Relaxed point defects in AgC4N3 (Ima2)

Each is one defect in a periodic cell, named by the atoms that it adds and removes. Nearby atoms may have rearranged, and its site needn't be the most stable one. Unless it was free, the lattice is the bulk crystal's, which may come from another functional.

One Ag vacancy (Ag7C32N24, charge -1), loosely relaxed in r2SCAN+rVV10:
63
Lattice="7.8732 0 -6.3747 7.8732 0 6.3747 0 -9.4605 -6.3747" pbc="T T T"
N 8.206 -7.543 -11.16
C 7.131 -7.871 -10.839
C 5.885 -8.302 -10.357
C 5.87 -9.027 -9.167
N 8.274 -6.534 -8.124
C 4.768 -6.229 -7.831
C 8.627 -3.264 -7.754
C 7.206 -6.257 -7.733
C 5.968 -5.92 -7.187
C 9.839 -3.577 -7.144
Ag 9.839 -8.023 -6.531
C 5.938 -5.229 -5.976
C 9.839 -4.241 -5.918
N 11.528 -7.665 -5.066
N 7.591 -1.762 -5.063
N 8.172 -7.665 -5.039
N 5.919 -4.664 -4.956
N 9.839 -4.78 -4.884
N 3.622 -7.55 -4.833
C 7.136 -7.957 -4.582
C 12.558 -7.956 -4.596
C 8.628 -1.467 -4.613
C 11.058 -1.473 -4.61
C 4.689 -7.882 -4.488
C 5.929 -8.307 -3.985
C 9.843 -1.156 -4.01
Ag 1.979 -6.353 -3.537
Ag 9.843 -6.134 -3.209
Ag 5.887 -3.419 -3.246
Ag 13.789 -3.428 -3.245
C 5.935 -9.028 -2.793
C 9.843 -0.538 -2.761
N 8.065 -6.465 -1.967
N 11.626 -6.466 -1.977
N 4.212 -2.997 -1.851
N 7.599 -2.975 -1.884
N 12.085 -2.971 -1.878
N 15.467 -3.003 -1.857
N 3.548 -6.526 -1.787
N 5.889 -0.148 -1.783
N 9.842 -0.066 -1.695
N 1.964 -0.036 -1.596
C 7.047 -6.226 -1.453
C 4.61 -6.251 -1.379
C 3.179 -3.261 -1.376
C 8.629 -3.235 -1.397
C 11.054 -3.233 -1.393
C 5.842 -5.917 -0.818
C 9.841 -3.535 -0.778
Ag 5.936 -1.269 -0.012
Ag 13.744 -1.265 -0.008
C 5.865 -5.229 0.395
C 9.84 -4.107 0.497
N 4.221 -1.772 1.317
N 5.883 -4.666 1.415
N 7.603 -1.744 1.368
N 12.083 -1.748 1.375
N 9.838 -4.53 1.584
C 8.635 -1.461 1.84
C 11.049 -1.463 1.844
C 9.842 -1.138 2.45
C 9.84 -0.518 3.716
N 5.914 -0.147 4.593

One C vacancy (Ag8C31N24, charge -2), loosely relaxed in r2SCAN+rVV10:
63
Lattice="7.8732 0 -6.3747 7.8732 0 6.3747 0 -9.4605 -6.3747" pbc="T T T"
C 7.104 -8.028 -11.072
C 5.926 -8.288 -10.375
C 5.998 -8.772 -9.068
C 8.024 -3.074 -8.277
N 8.331 -6.658 -8.177
N 6.051 -9.125 -7.957
C 4.852 -6.274 -7.807
C 7.287 -6.309 -7.784
C 6.065 -5.907 -7.238
Ag 9.847 -7.829 -6.728
Ag 1.98 -8.222 -6.516
C 6.051 -5.252 -6.013
C 9.882 -4.593 -5.737
N 0.229 -7.817 -5.26
N 3.731 -7.801 -5.263
N 8.223 -7.79 -5.028
N 11.499 -7.827 -5.039
N 6.024 -4.743 -4.966
N 7.543 -1.765 -4.956
C 4.735 -8.019 -4.712
C 7.161 -8.021 -4.598
C 12.555 -8.041 -4.587
N 9.895 -4.882 -4.605
N 1.962 -4.842 -4.558
C 8.604 -1.544 -4.518
C 11.046 -1.518 -4.507
C 5.916 -8.29 -4.024
C 9.82 -1.25 -3.905
Ag 6.085 -3.427 -3.357
Ag 13.477 -3.421 -3.405
Ag 9.846 -6.248 -2.979
C 5.85 -8.811 -2.732
C 9.812 -0.72 -2.611
N 9.857 -9.378 -1.927
N 8.013 -6.621 -1.863
N 11.69 -6.604 -1.859
C 3.809 -3.056 -1.901
N 14.872 -2.491 -1.933
N 4.785 -2.389 -1.873
N 3.5 -6.734 -1.834
N 7.718 -3.155 -1.833
N 11.913 -3.132 -1.834
N 5.8 -9.189 -1.629
N 9.809 -0.321 -1.514
C 4.536 -6.362 -1.44
C 6.97 -6.298 -1.45
Ag 1.98 -3.805 -1.306
C 8.649 -3.493 -1.216
C 10.984 -3.482 -1.218
C 5.75 -5.934 -0.896
C 9.819 -3.831 -0.548
Ag 5.88 -1.39 -0.152
Ag 13.808 -1.434 -0.195
C 5.749 -5.257 0.317
C 9.827 -4.397 0.738
N 7.602 -1.785 1.167
N 12.092 -1.818 1.157
N 5.755 -4.727 1.354
N 4.246 -1.718 1.447
C 8.638 -1.509 1.63
C 11.063 -1.526 1.625
C 9.854 -1.173 2.22
C 9.858 -0.491 3.433

One C vacancy (Ag8C31N24, charge +1, atomic moments summing to 0.8 μB), loosely relaxed in r2SCAN+rVV10:
63
Lattice="7.8732 0 -6.3747 7.8732 0 6.3747 0 -9.4605 -6.3747" pbc="T T T"
C 7.115 -7.953 -10.902
C 5.887 -8.29 -10.331
C 5.872 -9.014 -9.137
N 9.796 -9.406 -8.141
N 8.187 -6.342 -7.988
C 4.743 -6.066 -7.624
C 7.158 -6.058 -7.506
C 5.92 -5.733 -6.933
Ag 1.979 -8.1 -6.351
Ag 9.84 -8.113 -6.443
C 10.263 -4.216 -6.248
C 5.832 -5.125 -5.67
N 10.196 -4.721 -5.203
N 7.67 -1.874 -5.165
N 0.29 -7.679 -4.969
N 3.72 -7.684 -5.019
N 11.505 -7.625 -4.978
N 8.262 -7.568 -4.929
C 4.766 -7.966 -4.581
N 5.729 -4.659 -4.604
C 8.666 -1.555 -4.645
C 11.085 -1.503 -4.583
C 7.212 -7.908 -4.535
C 12.547 -7.926 -4.538
C 5.99 -8.312 -4.002
C 9.854 -1.187 -4.007
Ag 9.989 -6.03 -3.394
Ag 1.958 -6.107 -3.235
Ag 13.774 -3.406 -3.179
C 5.978 -9.077 -2.832
Ag 5.337 -3.49 -2.766
C 9.818 -0.499 -2.792
N 0.013 -3.068 -2.072
N 8.222 -6.356 -1.979
N 11.964 -3.032 -1.931
N 3.691 -6.57 -1.836
N 11.637 -6.353 -1.82
N 3.467 -3.225 -1.821
N 7.374 -3.024 -1.824
N 5.872 -0.146 -1.759
N 9.893 -9.285 -1.735
C 1.092 -3.266 -1.685
C 7.183 -6.166 -1.477
C 10.909 -3.257 -1.482
C 4.739 -6.273 -1.403
C 8.453 -3.26 -1.436
C 2.428 -3.561 -1.177
C 9.692 -3.567 -0.863
C 5.963 -5.897 -0.838
Ag 13.814 -1.353 -0.05
Ag 5.946 -1.319 0.01
C 5.978 -5.228 0.396
C 9.724 -4.256 0.359
N 4.244 -1.793 1.324
N 7.681 -1.702 1.347
N 9.757 -4.82 1.38
N 5.984 -4.684 1.429
N 12.163 -1.797 1.365
C 11.139 -1.487 1.835
C 8.716 -1.438 1.819
C 9.931 -1.125 2.43
C 9.925 -0.404 3.629
N 5.953 -0.242 4.525

One N vacancy (Ag8C32N23, charge +1), loosely relaxed in r2SCAN+rVV10:
63
Lattice="7.8732 0 -6.3747 7.8732 0 6.3747 0 -9.4605 -6.3747" pbc="T T T"
C 5.665 -8.965 -9.286
N 8.151 -6.574 -8.288
N 7.545 -2.912 -8.032
C 7.147 -6.253 -7.783
C 4.73 -6.215 -7.725
C 8.603 -3.189 -7.615
C 5.959 -5.885 -7.151
C 9.828 -3.543 -7.051
Ag 9.839 -8.685 -6.951
Ag 1.967 -8.083 -6.402
C 5.982 -5.174 -5.946
C 9.833 -4.261 -5.851
N 8.319 -8.009 -5.462
N 11.367 -8.009 -5.471
N 0.127 -7.732 -5.115
N 3.811 -7.734 -5.118
C 7.308 -8.173 -4.889
C 12.377 -8.176 -4.895
N 5.974 -4.592 -4.936
N 9.841 -4.834 -4.837
C 4.877 -7.985 -4.712
C 14.807 -7.986 -4.712
N 7.693 -1.503 -4.742
C 6.121 -8.343 -4.17
C 13.562 -8.347 -4.174
C 8.635 -1.181 -4.136
C 11.049 -1.177 -4.144
C 9.844 -0.824 -3.455
Ag 1.983 -6.044 -3.219
Ag 5.838 -3.452 -3.158
Ag 13.818 -3.437 -3.157
Ag 9.855 -6.009 -3.103
C 6.142 -8.961 -2.907
C 9.84 -0.199 -2.259
N 3.684 -6.57 -1.914
N 5.696 -0.015 -1.862
N 9.842 -9.426 -1.751
N 8.141 -6.505 -1.796
N 11.567 -6.504 -1.805
N 7.558 -2.908 -1.775
N 12.09 -2.889 -1.791
N 4.232 -2.92 -1.677
C 4.688 -6.249 -1.407
C 11.05 -3.196 -1.355
C 7.104 -6.214 -1.345
C 3.177 -3.193 -1.251
C 8.606 -3.204 -1.347
C 5.875 -5.883 -0.773
C 9.831 -3.554 -0.778
Ag 5.862 -1.334 -0.097
Ag 13.831 -1.338 -0.09
C 5.846 -5.172 0.432
C 9.837 -4.292 0.408
N 7.561 -1.789 1.337
N 12.114 -1.793 1.331
N 9.846 -4.889 1.408
N 5.844 -4.592 1.443
N 4.116 -1.502 1.623
C 8.614 -1.573 1.802
C 11.062 -1.575 1.798
C 9.839 -1.266 2.406
C 9.842 -0.545 3.611
N 6.112 -0.012 4.517

One N vacancy (Ag8C32N23, charge -1), loosely relaxed in r2SCAN+rVV10:
63
Lattice="7.8732 0 -6.3747 7.8732 0 6.3747 0 -9.4605 -6.3747" pbc="T T T"
C 7.026 -8.053 -11.024
C 5.649 -8.965 -9.272
N 8.077 -6.519 -8.294
N 5.592 -9.413 -8.198
C 7.059 -6.253 -7.794
C 4.647 -6.248 -7.848
C 8.681 -3.211 -7.761
Ag 10.634 -8.89 -7.555
C 5.838 -5.932 -7.197
Ag 2.001 -8.143 -6.327
C 5.84 -5.273 -5.968
C 9.88 -4.083 -5.863
N 11.651 -8.234 -5.802
N 0.203 -7.743 -5.052
N 3.779 -7.682 -5.061
C 12.533 -8.301 -5.032
N 5.863 -4.744 -4.928
N 7.551 -1.817 -4.875
N 9.877 -4.555 -4.797
N 8.313 -7.532 -4.559
C 4.776 -7.964 -4.52
C 8.602 -1.485 -4.469
C 11.052 -1.373 -4.352
C 7.217 -7.845 -4.291
C 13.632 -8.406 -4.175
C 5.959 -8.28 -3.856
C 9.777 -1.021 -3.794
Ag 9.768 -6.19 -3.366
Ag 5.962 -3.343 -3.313
Ag 1.967 -6.345 -3.215
Ag 13.7 -3.204 -3.184
C 5.939 -9.053 -2.693
C 9.537 -0.29 -2.661
N 11.537 -6.539 -2.033
N 3.829 -6.282 -2.018
N 15.526 -2.984 -1.892
N 4.276 -2.858 -1.79
N 9.849 -9.426 -1.681
N 12.054 -3.004 -1.688
N 7.504 -2.939 -1.741
N 8.321 -6.438 -1.554
C 4.824 -6.05 -1.454
C 8.549 -3.198 -1.289
C 10.988 -3.231 -1.27
C 3.238 -3.138 -1.33
C 7.239 -6.153 -1.216
C 5.984 -5.79 -0.728
C 2.018 -3.477 -0.745
C 9.76 -3.542 -0.69
Ag 13.786 -1.476 0.016
Ag 5.762 -1.115 -0.042
C 5.9 -5.113 0.489
C 9.755 -4.3 0.485
N 7.568 -1.54 1.257
N 12.037 -1.963 1.426
N 9.77 -4.918 1.474
N 5.846 -4.555 1.512
N 4.283 -1.576 1.673
C 8.601 -1.358 1.769
C 11.019 -1.591 1.865
C 9.819 -1.152 2.423
C 9.833 -0.489 3.652
N 5.975 -0.223 4.663

One interstitial Ag atom (Ag9C32N24, charge +1), loosely relaxed in r2SCAN+rVV10:
65
Lattice="7.8732 0 -6.3747 7.8732 0 6.3747 0 -9.4605 -6.3747" pbc="T T T"
C 5.979 -8.677 -9.182
N 8.149 -6.438 -8.321
N 9.697 -9.307 -8.098
N 6.022 -9.128 -8.098
N 2.254 -9.38 -8.026
C 4.655 -6.207 -7.906
C 7.099 -6.199 -7.87
C 8.505 -3.161 -7.715
C 5.866 -5.904 -7.286
C 9.66 -3.597 -7.075
Ag 2.028 -8.054 -6.415
Ag 9.77 -8.111 -6.38
C 5.848 -5.412 -5.988
C 9.586 -4.22 -5.829
N 0.314 -7.57 -5.146
N 11.49 -7.647 -5.073
N 3.675 -7.62 -4.983
N 7.5 -1.9 -4.994
N 8.153 -7.668 -4.937
N 5.838 -5.056 -4.878
N 9.554 -4.711 -4.773
N 4.572 -2.151 -4.808
C 15.012 -7.813 -4.696
C 12.556 -7.853 -4.646
C 10.887 -1.334 -4.609
C 4.693 -7.923 -4.501
C 7.118 -7.947 -4.473
C 8.496 -1.474 -4.549
C 13.802 -8.101 -4.067
C 9.686 -1.033 -3.99
C 5.896 -8.278 -3.888
Ag 6.544 -3.695 -3.501
Ag 9.693 -6.114 -3.2
Ag 2.016 -6.027 -3.247
Ag 13.74 -3.62 -3.037
C 9.689 -0.365 -2.765
C 5.871 -8.855 -2.619
N 11.488 -6.457 -1.997
N 3.606 -6.551 -1.798
N 8.061 -6.53 -1.771
N 7.633 -2.97 -1.819
N 15.379 -2.789 -1.819
N 12.135 -2.734 -1.779
N 4.126 -3.25 -1.669
Ag 5.59 -1.726 -1.61
N 5.842 -9.307 -1.544
C 8.689 -3.195 -1.358
C 4.621 -6.23 -1.319
C 7.038 -6.215 -1.304
C 3.042 -3.392 -1.251
C 11.103 -3.078 -1.349
C 9.905 -3.488 -0.772
C 5.824 -5.866 -0.715
Ag 13.735 -1.288 -0.042
C 9.921 -4.205 0.428
C 5.816 -5.183 0.496
Ag 6.058 -1.633 1.177
N 4.041 -1.573 1.27
N 8.068 -1.613 1.292
N 9.928 -4.766 1.446
N 5.815 -4.642 1.53
C 9.074 -1.451 1.856
C 11.454 -1.716 2.012
C 10.261 -1.231 2.532
C 10.218 -0.506 3.722

One interstitial Ag atom (Ag9C32N24, charge -1), loosely relaxed in r2SCAN+rVV10:
65
Lattice="7.8732 0 -6.3747 7.8732 0 6.3747 0 -9.4605 -6.3747" pbc="T T T"
C 7.326 -7.894 -10.927
C 6.119 -8.355 -10.412
C 6.071 -9.128 -9.26
N 9.805 -9.288 -8.674
N 8.243 -6.539 -8.227
N 13.429 -9.456 -7.945
N 7.486 -3.271 -7.893
C 4.761 -6.435 -7.814
C 7.187 -6.309 -7.782
C 8.588 -3.462 -7.552
C 5.945 -6.034 -7.209
C 9.86 -3.717 -7.035
Ag 1.923 -8.147 -6.668
C 5.882 -5.309 -6.015
C 9.924 -4.311 -5.778
Ag 9.747 -7.729 -5.467
N 3.503 -7.655 -5.173
N 7.518 -1.829 -5.193
N 11.79 -7.678 -5.134
N 0.458 -7.482 -4.984
N 5.835 -4.742 -4.998
C 8.624 -1.554 -4.941
N 7.8 -7.421 -4.792
N 9.931 -4.778 -4.707
N 13.79 -4.733 -4.703
C 4.44 -7.975 -4.554
C 12.798 -7.995 -4.646
C 9.88 -1.181 -4.464
C 6.805 -7.853 -4.362
C 5.594 -8.289 -3.844
Ag 2.013 -5.97 -3.312
Ag 5.864 -3.382 -3.295
C 9.873 -0.451 -3.29
Ag 9.832 -6.075 -3.017
C 5.561 -8.953 -2.622
N 12.231 -2.995 -2.154
N 7.775 -3.093 -2.141
N 11.608 -6.778 -1.887
N 5.997 -0.303 -1.912
N 3.693 -6.421 -1.85
N 4.192 -3.14 -1.83
N 8.126 -6.536 -1.678
C 8.801 -3.353 -1.643
C 11.228 -3.312 -1.642
C 4.688 -6.154 -1.301
C 3.169 -3.393 -1.33
C 7.094 -6.213 -1.228
C 10.018 -3.671 -1.027
C 5.885 -5.848 -0.647
Ag 9.311 -0.594 -0.409
Ag 6.36 -1.112 -0.072
Ag 13.517 -1.359 0.025
C 10.005 -4.236 0.255
C 5.891 -5.214 0.607
N 4.317 -1.845 1.029
N 9.981 -4.701 1.324
C 3.239 -1.558 1.375
C 8.737 -1.245 1.456
N 7.513 -1.537 1.63
N 12.115 -1.866 1.651
C 11.067 -1.591 2.115
C 9.789 -1.323 2.547
Ag 6.311 -2.707 2.966
C 9.586 -0.847 3.82
N 9.374 -0.399 4.889

One interstitial Ag atom (Ag9C32N24, charge -2, atomic moments summing to 0.6 μB), loosely relaxed in r2SCAN+rVV10:
65
Lattice="7.8732 0 -6.3747 7.8732 0 6.3747 0 -9.4605 -6.3747" pbc="T T T"
N 8.184 -7.834 -11.084
C 7.118 -8.063 -10.653
C 5.894 -8.344 -10.046
C 5.884 -9.029 -8.82
N 8.095 -6.424 -8.403
N 7.598 -3.103 -8.164
N 11.252 -6.594 -7.882
C 7.049 -6.182 -7.944
C 4.601 -6.335 -7.768
C 8.611 -3.376 -7.643
C 5.839 -5.872 -7.325
C 9.824 -3.702 -7.043
Ag 1.719 -7.729 -6.57
Ag 9.911 -7.99 -6.494
C 5.849 -5.106 -6.161
C 9.862 -4.286 -5.779
N 8.111 -7.427 -5.371
N 5.83 -4.497 -5.169
N 7.407 -1.661 -5.091
N 3.566 -7.655 -4.828
N 11.545 -7.693 -4.781
C 7.097 -7.583 -4.795
C 10.739 -1.287 -4.84
N 9.894 -4.753 -4.71
C 8.41 -1.393 -4.55
C 4.703 -7.746 -4.511
C 12.566 -7.981 -4.289
C 5.986 -7.814 -4.015
C 9.649 -1.101 -3.994
Ag 2.085 -6.402 -3.457
Ag 5.821 -3.549 -3.286
Ag 9.439 -6.154 -3.199
Ag 13.014 -1.505 -2.916
C 9.784 -0.574 -2.709
C 6.198 -8.12 -2.546
N 11.894 -3.217 -2.088
N 5.799 -9.179 -1.988
N 4.098 -3.215 -1.972
N 7.536 -3.2 -1.975
C 6.884 -7.042 -1.709
N 8.135 -6.826 -1.662
N 11.402 -6.701 -1.691
N 9.935 -0.158 -1.627
C 10.913 -3.437 -1.488
N 1.922 -0.229 -1.465
C 8.525 -3.469 -1.417
C 3.132 -3.448 -1.363
N 5.894 -0.118 -1.414
C 4.506 -6.457 -1.175
C 5.844 -6.361 -0.866
C 9.744 -3.712 -0.785
Ag 13.886 -0.644 -0.117
C 6.227 -5.59 0.21
C 9.812 -4.171 0.529
N 3.765 -1.479 0.807
Ag 5.938 -1.331 0.752
N 8.122 -1.334 0.864
N 6.609 -5.023 1.161
N 12.296 -1.579 1.322
N 9.878 -4.532 1.64
C 9.006 -1.166 1.619
C 11.313 -1.321 1.901
Ag 6.817 -3.361 2.495
C 10.083 -1.028 2.487
C 9.943 -0.585 3.806

One interstitial C atom (Ag8C33N24, charge +2), loosely relaxed in r2SCAN+rVV10:
65
Lattice="7.8732 0 -6.3747 7.8732 0 6.3747 0 -9.4605 -6.3747" pbc="T T T"
N 8.05 -7.773 -11.352
C 7.021 -8.007 -10.852
C 5.801 -8.284 -10.234
C 5.794 -8.882 -8.975
N 9.755 -9.261 -8.202
N 8.281 -6.329 -8.08
N 13.533 -9.364 -8.014
N 5.794 -9.358 -7.908
C 8.421 -3.136 -7.824
C 4.886 -6.03 -7.696
C 7.286 -6.113 -7.52
C 9.612 -3.505 -7.199
C 6.042 -5.886 -6.899
Ag 1.641 -8.32 -6.515
Ag 9.863 -8.356 -6.314
C 9.599 -4.247 -6.018
C 5.888 -5.676 -5.577
N 3.584 -8.072 -5.433
N 7.535 -1.835 -5.052
N 7.982 -8.058 -4.984
N 11.443 -7.73 -4.99
N 2.128 -4.987 -4.991
N 9.613 -4.874 -5.035
N 13.57 -4.85 -4.997
C 4.517 -8.17 -4.754
C 8.567 -1.546 -4.585
C 6.939 -8.048 -4.481
C 12.468 -7.994 -4.494
C 11.007 -1.594 -4.498
N 5.662 -5.487 -4.415
C 9.776 -1.197 -3.978
C 5.628 -7.923 -3.823
C 5.39 -6.418 -3.368
Ag 13.662 -3.427 -3.413
Ag 10.114 -5.874 -3.275
Ag 1.984 -5.943 -3.081
C 9.76 -0.431 -2.809
C 5.594 -8.772 -2.631
Ag 5.923 -2.691 -2.614
N 4.211 -6.155 -2.53
N 11.815 -6.191 -1.974
C 5.379 -6.027 -1.982
N 7.872 -3.025 -2.008
N 15.285 -2.837 -1.958
N 3.991 -2.938 -1.895
N 12.277 -2.765 -1.696
N 8.668 -6.404 -1.578
C 8.853 -3.26 -1.423
C 2.963 -3.188 -1.408
C 7.591 -6.085 -1.253
C 11.245 -3.122 -1.27
C 6.258 -5.781 -0.946
C 10.033 -3.555 -0.743
Ag 13.746 -1.429 -0.112
Ag 5.823 -1.344 0.027
C 5.914 -5.28 0.318
C 10.011 -4.341 0.414
N 7.563 -2.003 1.224
N 4.203 -1.887 1.495
N 12.179 -1.919 1.508
C 8.615 -1.717 1.652
C 11.078 -1.658 1.81
C 9.802 -1.319 2.269
C 9.697 -0.595 3.461
N 9.591 -0.022 4.47

One interstitial C atom (Ag8C33N24, charge -2), loosely relaxed in r2SCAN+rVV10:
65
Lattice="7.8732 0 -6.3747 7.8732 0 6.3747 0 -9.4605 -6.3747" pbc="T T T"
C 7.133 -8.123 -11.105
C 5.942 -8.283 -10.393
C 5.961 -8.725 -9.069
N 9.778 -9.029 -8.661
N 8.008 -6.355 -8.146
N 5.973 -9.057 -7.947
C 8.541 -3.283 -7.686
C 7.064 -6.05 -7.532
C 4.689 -5.943 -7.473
C 9.75 -3.685 -7.119
C 5.903 -5.716 -6.832
Ag 2.068 -8.36 -6.609
Ag 9.987 -8.983 -6.454
C 9.745 -4.411 -5.929
C 5.948 -5.189 -5.533
N 0.266 -7.993 -5.312
N 8.267 -8.042 -5.25
N 3.76 -7.87 -5.151
N 11.564 -7.895 -5.194
N 7.558 -2.024 -5.069
N 9.793 -5.003 -4.926
N 13.704 -4.838 -4.807
C 7.229 -8.168 -4.728
C 4.796 -8.083 -4.653
C 12.588 -8.098 -4.665
C 8.622 -1.661 -4.744
N 5.974 -4.769 -4.442
C 9.843 -1.179 -4.276
C 6.023 -8.343 -4.042
Ag 13.705 -3.195 -3.363
Ag 5.648 -2.583 -3.313
Ag 1.855 -6.196 -3.187
C 9.83 -0.312 -3.188
Ag 9.924 -5.903 -3.037
C 6.075 -8.887 -2.759
N 12.064 -2.52 -2.073
N 3.694 -6.481 -1.982
N 8.134 -6.409 -1.842
N 6.151 -9.321 -1.678
N 15.364 -2.969 -1.714
N 7.357 -2.593 -1.673
N 11.56 -6.181 -1.65
N 4.226 -3.178 -1.624
C 4.686 -6.211 -1.433
C 7.096 -6.164 -1.367
C 3.127 -3.384 -1.285
C 11.438 -2.336 -1.089
C 8.296 -2.886 -1.013
C 5.87 -5.905 -0.762
C 9.379 -3.131 -0.206
Ag 6 -1.332 -0.15
C 10.508 -2.148 -0.07
Ag 13.577 -1.114 -0.033
C 5.835 -5.311 0.5
C 9.44 -4.278 0.572
N 4.249 -1.793 1.114
N 9.586 -5.18 1.309
C 11 -1.763 1.28
C 3.188 -1.53 1.525
N 12.232 -1.571 1.59
N 7.371 -1.764 1.796
C 8.539 -1.686 1.975
C 9.885 -1.532 2.277
C 10.095 -0.781 3.429
N 10.192 -0.128 4.399

One interstitial C atom (Ag8C33N24, charge -4), loosely relaxed in r2SCAN+rVV10:
65
Lattice="7.8732 0 -6.3747 7.8732 0 6.3747 0 -9.4605 -6.3747" pbc="T T T"
C 5.944 -8.868 -9.366
N 8.174 -6.328 -8.456
N 5.837 -9.389 -8.327
N 10.146 -9.273 -8.181
C 7.16 -6.143 -7.903
C 4.725 -6.298 -7.733
N 7.43 -2.907 -7.637
N 13.84 -8.908 -7.501
C 8.557 -3.184 -7.496
C 5.967 -5.921 -7.21
C 9.822 -3.619 -7.105
Ag 2.243 -7.961 -6.625
Ag 9.429 -8.92 -6.285
C 6.023 -5.343 -5.942
C 9.83 -4.286 -5.877
N 0.374 -7.676 -5.29
N 11.539 -7.71 -5.207
N 3.942 -7.773 -5.037
N 6.087 -4.874 -4.874
N 4.575 -1.836 -4.904
C 12.614 -7.932 -4.806
C 15.075 -7.926 -4.83
N 9.701 -4.826 -4.846
N 7.502 -1.737 -4.762
N 8.138 -8.549 -4.749
N 13.632 -4.746 -4.677
C 4.853 -8.134 -4.376
C 8.559 -1.365 -4.427
C 7.138 -9.285 -4.344
C 13.853 -8.228 -4.227
Ag 8.746 -6.643 -4.092
C 9.839 -0.958 -4.067
C 5.934 -8.573 -3.649
Ag 2.122 -5.586 -3.329
Ag 6.014 -3.316 -3.329
Ag 13.387 -2.301 -3.298
C 10.055 -0.323 -2.852
C 5.884 -8.728 -2.295
N 11.882 -3.113 -2.013
N 8.079 -6.08 -1.91
N 4.164 -3.132 -1.92
N 3.654 -6.336 -1.837
N 7.45 -2.615 -1.754
N 11.539 -6.633 -1.724
C 7.07 -5.885 -1.351
C 3.136 -3.346 -1.413
C 10.861 -3.132 -1.417
C 4.665 -6.05 -1.322
C 8.511 -2.845 -1.286
C 5.854 -5.676 -0.697
C 9.71 -3.127 -0.684
Ag 13.716 -1.526 -0.355
Ag 5.915 -0.945 -0.062
C 5.811 -5.144 0.601
N 3.783 -1.595 0.627
C 9.724 -3.473 0.836
N 10.119 -4.587 1.235
C 2.979 -1.273 1.413
N 7.873 -2.156 1.47
C 9.133 -2.312 1.637
C 6.916 -1.247 1.922
C 11.396 -1.612 1.958
C 10.106 -1.496 2.416
C 9.879 -0.699 3.532
N 9.767 -0.087 4.53

One interstitial C atom (Ag8C33N24, charge +1, atomic moments summing to 0.7 μB), loosely relaxed in r2SCAN+rVV10:
65
Lattice="7.8732 0 -6.3747 7.8732 0 6.3747 0 -9.4605 -6.3747" pbc="T T T"
N 7.892 -7.794 -11.402
C 6.864 -7.989 -10.884
C 5.64 -8.856 -9.004
N 9.889 -9.353 -8.154
N 8.379 -6.595 -8.142
N 5.667 -9.376 -7.958
C 8.407 -3.292 -7.811
C 7.406 -6.337 -7.541
C 5.088 -5.858 -7.545
C 9.618 -3.609 -7.196
C 6.273 -6.001 -6.82
Ag 1.602 -8.313 -6.46
Ag 9.55 -8.24 -6.328
C 9.641 -4.289 -5.976
C 6.212 -6.218 -5.404
N 3.489 -8.257 -5.258
N 7.839 -8.139 -5.017
N 11.305 -7.649 -5.04
N 2.087 -4.921 -4.994
N 9.692 -4.847 -4.954
N 13.547 -4.846 -5.023
N 7.542 -1.863 -4.984
C 6.785 -7.534 -4.841
C 4.455 -8.272 -4.616
C 12.316 -7.92 -4.518
N 5.493 -5.61 -4.526
C 11.009 -1.685 -4.519
C 8.581 -1.584 -4.526
C 13.517 -8.229 -3.874
C 9.81 -1.27 -3.942
C 5.626 -7.907 -3.828
C 5.289 -6.438 -3.38
Ag 13.607 -3.495 -3.376
Ag 1.982 -5.98 -3.161
Ag 10.287 -5.723 -3.134
C 9.85 -0.507 -2.771
C 5.928 -8.805 -2.744
Ag 5.903 -2.77 -2.666
N 4.151 -6.216 -2.466
C 5.345 -6.036 -2
N 3.935 -2.989 -1.986
N 15.269 -3.017 -1.952
N 7.86 -2.963 -1.949
N 6.126 -9.43 -1.79
N 11.986 -5.855 -1.811
N 12.254 -2.613 -1.714
N 8.673 -6.335 -1.584
C 2.941 -3.268 -1.447
C 8.856 -3.178 -1.384
C 7.581 -6.031 -1.289
C 11.248 -2.998 -1.254
C 6.244 -5.743 -0.982
C 10.046 -3.452 -0.717
Ag 13.842 -1.371 -0.132
Ag 5.823 -1.26 0.058
C 5.908 -5.255 0.286
C 10.023 -4.259 0.425
N 7.546 -1.956 1.243
N 4.176 -1.994 1.417
N 12.151 -1.668 1.377
C 8.594 -1.66 1.672
C 11.054 -1.504 1.747
C 9.784 -1.267 2.28
C 9.691 -0.578 3.492
N 9.6 -0.03 4.517

One interstitial C atom (Ag8C33N24, charge -1, atomic moments summing to 0.7 μB), loosely relaxed in r2SCAN+rVV10:
65
Lattice="7.8732 0 -6.3747 7.8732 0 6.3747 0 -9.4605 -6.3747" pbc="T T T"
C 7.176 -8.16 -11.128
C 5.99 -8.275 -10.396
C 6.005 -8.774 -9.092
N 9.868 -9.236 -8.345
N 8.017 -6.428 -8.082
N 5.998 -9.17 -7.993
C 8.526 -3.18 -7.684
C 7.038 -6.103 -7.536
C 4.647 -5.996 -7.532
C 9.752 -3.593 -7.167
C 5.855 -5.76 -6.884
Ag 2.074 -8.358 -6.709
Ag 9.918 -8.284 -6.451
C 9.782 -4.341 -5.991
C 5.882 -5.219 -5.596
N 0.298 -8.08 -5.361
N 3.69 -7.903 -5.178
N 8.192 -7.811 -5.141
N 11.606 -7.748 -5.118
N 9.832 -4.95 -4.999
N 7.508 -1.936 -4.932
C 4.72 -8.083 -4.655
C 7.152 -8.03 -4.658
C 11.009 -1.544 -4.737
C 12.638 -7.994 -4.627
C 8.579 -1.624 -4.575
N 5.915 -4.8 -4.506
C 9.819 -1.221 -4.084
C 5.942 -8.296 -4.018
Ag 13.804 -3.16 -3.408
Ag 5.737 -2.817 -3.399
Ag 9.909 -5.889 -3.137
Ag 1.887 -6.261 -3.046
C 9.855 -0.437 -2.932
C 5.998 -8.846 -2.739
N 12.135 -2.635 -2.073
N 3.719 -6.452 -1.902
N 8.174 -6.442 -1.884
N 4.161 -2.958 -1.761
N 6.089 -9.277 -1.659
N 11.517 -6.232 -1.707
N 15.338 -2.85 -1.673
N 7.394 -2.729 -1.601
C 4.734 -6.17 -1.401
C 7.15 -6.165 -1.395
C 3.097 -3.236 -1.37
C 11.521 -2.574 -1.07
C 8.339 -3.049 -0.967
C 5.94 -5.866 -0.775
C 9.409 -3.378 -0.165
Ag 5.906 -1.414 -0.213
C 10.607 -2.507 -0.029
Ag 13.655 -1.11 -0.028
C 5.945 -5.268 0.485
C 9.385 -4.481 0.67
N 4.161 -1.792 1.138
C 10.953 -1.822 1.186
N 9.487 -5.353 1.446
N 12.218 -1.635 1.508
N 5.958 -4.796 1.552
N 7.357 -1.679 1.688
C 8.526 -1.581 1.809
C 9.879 -1.402 2.089
C 10.1 -0.649 3.246
N 10.186 -0.005 4.219
